Relaxed structures from a DFT study of N on O's site next to Sn on In's site in InGaZnO4 (P2/m)

They can include metastable forms and reference structures, such as a clean host or a free molecule. Learned potentials proposed many of the starting structures, and made any amorphous part.

A periodic cell (Ga24In23NO95SnZn24), relaxed in r2SCAN:
168
Lattice="-9.5138 3.2959 -8.5977 -2.0024 -9.8877 8.5977 -7.7605 6.5918 8.5977" pbc="T T T"
O -11.465 4.949 -5.424
O -8.615 3.295 -5.31
In -10.514 -0.002 -4.296
In -7.634 1.646 -4.303
In -10.515 3.3 -4.293
O -6.654 -0.001 -3.292
O -12.422 3.299 -3.29
O -9.561 -1.649 -3.167
O -9.561 1.648 -3.173
Zn -12.462 -0.002 -1.313
Zn -6.697 0.003 -1.316
Zn -12.462 3.298 -1.308
Zn -6.698 3.293 -1.321
Zn -12.457 6.592 -1.309
Ga -9.563 -1.649 -1.229
Ga -9.567 1.649 -1.235
Ga -3.812 1.649 -1.228
Ga -9.564 4.949 -1.234
Ga -15.326 8.238 -1.224
O -10.482 -3.296 -1.026
O -10.483 -0.003 -1.039
O -4.727 0 -1.021
O -10.482 3.304 -1.044
O -7.714 -1.635 -0.91
O -13.48 1.647 -0.93
O -7.712 1.649 -0.926
O -13.484 4.947 -0.937
O -9.56 -4.946 0.927
O -9.557 -1.65 0.923
O -3.79 -1.633 0.937
O -9.567 1.651 0.884
O -3.798 1.651 0.927
O -15.31 4.94 0.927
O -9.555 4.949 0.919
O -15.317 8.234 0.924
O -12.556 -3.29 1.037
O -6.802 -3.286 1.048
O -12.548 0.004 1.024
O -1.036 0.004 1.029
O -12.548 3.296 1.018
O -12.554 6.584 1.033
O -6.806 0.017 1.072
O -6.806 3.284 1.071
Ga -7.708 -4.941 1.229
Ga -13.463 -1.639 1.24
Ga -7.712 -1.641 1.238
Ga -1.946 -1.644 1.243
Ga -13.475 1.648 1.226
Ga -7.734 1.65 1.225
Ga -13.463 4.937 1.241
Zn -10.576 -6.594 1.307
Zn -10.579 -3.297 1.3
Zn -4.813 -3.296 1.291
Zn -10.577 0.001 1.275
Zn -4.82 0.005 1.307
Zn -10.577 3.3 1.277
Zn -16.332 6.587 1.316
O -13.507 1.65 3.146
O -7.712 -4.941 3.173
O -13.445 -1.619 3.185
O -7.716 -1.636 3.189
O -1.949 -1.641 3.183
O -7.836 1.651 3.205
O -13.444 4.916 3.184
O -7.716 4.938 3.189
O -13.467 8.231 3.17
O -10.613 -3.291 3.282
O -4.862 -3.287 3.285
O -10.532 0.042 3.258
O -4.871 0.011 3.292
O -16.376 3.295 3.293
O -10.532 3.259 3.259
O -4.866 3.296 3.289
O -16.367 6.585 3.295
O -10.613 6.588 3.287
In -6.757 -6.595 4.287
In -9.638 -4.942 4.292
In -3.88 -4.944 4.28
In -12.515 -3.287 4.297
In -6.758 -3.298 4.299
In -15.393 -1.642 4.297
In -9.64 -1.65 4.297
In -3.884 -1.646 4.297
In -12.505 0.035 4.334
In -6.765 0.001 4.304
In -15.397 1.648 4.303
Sn -9.686 1.65 4.334
In -3.88 1.652 4.299
In -12.505 3.264 4.336
In -6.763 3.299 4.299
In -15.39 4.936 4.303
In -9.64 4.947 4.302
In -12.515 6.585 4.297
O -8.658 -6.591 5.301
O -2.906 -6.59 5.309
O -14.42 -3.292 5.305
O -8.662 -3.289 5.31
O -2.907 -3.297 5.305
O -14.44 -0.004 5.322
O -8.689 0.067 5.307
O -8.687 3.231 5.308
O -14.437 3.299 5.325
O -5.813 -8.24 5.428
O -11.562 -4.938 5.422
O -5.809 -4.949 5.421
O -11.55 -1.657 5.421
O -5.821 -1.643 5.427
O -17.328 1.648 5.433
N -11.493 1.65 5.385
O -5.826 1.652 5.412
O -11.552 4.956 5.426
Zn -2.945 -6.587 7.289
Zn -8.703 -3.301 7.294
Zn -14.455 0.003 7.3
Zn -8.706 0.006 7.317
Ga -11.552 1.649 7.305
Zn -14.455 3.301 7.302
Zn -8.705 3.289 7.318
Zn -8.703 6.593 7.302
Ga -5.811 -4.945 7.362
Ga -11.566 -1.644 7.369
Ga -5.818 -1.649 7.373
Ga -17.326 1.648 7.374
Ga -5.816 1.649 7.366
Ga -11.569 4.942 7.373
O -6.732 0.005 7.549
O -6.731 -6.59 7.579
O -12.483 -3.293 7.562
O -6.728 -3.303 7.563
O -18.241 -0.001 7.569
O -12.484 -0.007 7.604
O -12.485 3.306 7.608
O -6.731 3.294 7.56
O -3.965 -8.236 7.675
O -9.716 -4.954 7.679
O -3.967 -4.943 7.676
O -15.48 -1.65 7.68
O -9.714 -1.648 7.666
O -9.703 1.648 7.738
O -15.478 1.653 7.687
O -9.718 4.938 7.67
O -5.797 -4.942 9.535
O -11.548 -1.658 9.528
O -5.813 -1.647 9.497
O -8.8 -3.305 9.633
O -14.56 -0.001 9.638
O -8.792 -0.013 9.645
O -11.558 1.65 9.551
O -8.79 3.306 9.648
Ga -3.953 -8.235 9.829
Ga -9.714 -4.949 9.836
Ga -15.468 -1.651 9.824
Ga -9.707 -1.655 9.843
Ga -9.712 1.647 9.825
Zn -6.822 -6.589 9.901
Zn -12.58 -3.293 9.902
Zn -6.822 -3.296 9.908
Zn -12.572 0.002 9.885
Zn -6.821 -0.001 9.915
O -9.712 -1.656 11.783
O -9.702 1.647 11.774
O -6.869 -3.297 11.887
O -12.618 -0.008 11.879
In -8.761 -3.294 12.911
In -11.642 -1.649 12.9
In -8.761 0.001 12.902
O -10.667 -3.305 13.916
O -7.82 -4.952 14.027
